Relaxed structures from a DFT study of gaseous SnCp(OH); name: (cyclopentadienyl)(hydroxo)tin

They can include metastable forms and fragments. An ion may have rearranged or come apart. Learned potentials proposed many of the starting structures.

The neutral form of SnCp(OH) (5 C, 6 H, 1 O and 1 Sn atoms, singlet), relaxed in ωB97X-D3(BJ):
13
pbc="F F F"
Sn -1.337 0.93 0.535
C 0.808 -0.17 0.644
C 1.366 0.737 -0.307
C 0.834 0.432 -1.576
C -0.054 -0.655 -1.444
C -0.085 -1.046 -0.072
H 1.085 -0.271 1.694
H 2.079 1.531 -0.079
H 1.041 0.975 -2.499
H -0.628 -1.121 -2.247
H -0.592 -1.914 0.352
O -1.882 0.088 2.274
H -2.634 0.486 2.726

The cation of SnCp(OH) (5 C, 6 H, 1 O and 1 Sn atoms, charge +1, doublet), relaxed in ωB97X-D3(BJ):
13
pbc="F F F"
Sn -1.509 1.198 0.394
C 0.906 -0.207 0.659
C 1.328 0.762 -0.235
C 0.744 0.448 -1.523
C -0.132 -0.694 -1.366
C -0.015 -1.129 -0.056
H 1.196 -0.309 1.707
H 2.039 1.566 -0.039
H 0.939 0.979 -2.458
H -0.702 -1.173 -2.164
H -0.495 -2 0.395
O -1.807 0.182 2.018
H -2.494 0.377 2.668

The anion of SnCp(OH) (5 C, 6 H, 1 O and 1 Sn atoms, charge -1, doublet), relaxed in ωB97X-D3(BJ):
13
pbc="F F F"
Sn 0.63 1.968 -0.743
C -0.085 -0.407 -0.846
C -1.469 -0.141 -0.562
C -1.658 -0.257 0.818
C -0.419 -0.635 1.415
C 0.543 -0.74 0.404
H 0.339 -0.6 -1.835
H -2.223 0.141 -1.302
H -2.589 -0.053 1.355
H -0.239 -0.76 2.487
H 1.593 -1.013 0.53
O 2.584 1.486 -1.227
H 2.993 1.012 -0.495
